Relaxed crystal structures

Rb2Ni2F9 (Cm), relaxed in r2SCAN+U:
{"group": "Cm", "cell": {"a": 9.487, "b": 5.626, "c": 7.393, "beta": 91.3}, "sites": [["Rb", "2a", 0, 0, 0], ["Rb", "2a", 0.334, 0, 0.2843], ["Ni", "2a", 0.0043, 0, 0.508], ["Ni", "2a", 0.3348, 0, 0.7941], ["F", "2a", 0.1809, 0, 0.6301], ["F", "2a", 0.4826, 0, 0.9378], ["F", "2a", 0.8485, 0, 0.3795], ["F", "4b", 0.0721, 0.2192, 0.3634], ["F", "4b", 0.2573, 0.2327, 0.9311], ["F", "4b", 0.4342, 0.2651, 0.652]]}

Rb4Ni3F12 (P2/m), relaxed in r2SCAN+U:
{"group": "P2/m", "cell": {"a": 10.098, "b": 5.833, "c": 5.118, "beta": 90.48}, "sites": [["Ni", "1a", 0, 0, 0], ["Ni", "1e", 0.5, 0.5, 0], ["Ni", "1h", 0.5, 0.5, 0.5], ["Rb", "2m", 0.6716, 0, 0.2586], ["Rb", "2n", 0.161, 0.5, 0.273], ["F", "2m", 0.145, 0, 0.2013], ["F", "4o", 0.9268, 0.2187, 0.1955], ["F", "2n", 0.6535, 0.5, 0.2535], ["F", "4o", 0.4231, 0.2715, 0.249]]}

Na3NiF6 (C2/m), relaxed in r2SCAN+U:
{"group": "C2/m", "cell": {"a": 5.567, "b": 9.341, "c": 9.609, "beta": 100.49}, "sites": [["Na", "4g", 0, 0.3424, 0], ["Na", "8j", 0.0779, 0.1692, 0.72], ["Ni", "2a", 0, 0, 0], ["Ni", "2d", 0, 0.5, 0.5], ["F", "4i", 0.1986, 0, 0.3979], ["F", "4i", 0.2469, 0, 0.8742], ["F", "8j", 0.095, 0.3646, 0.3914], ["F", "8j", 0.1823, 0.16, 0.123]]}
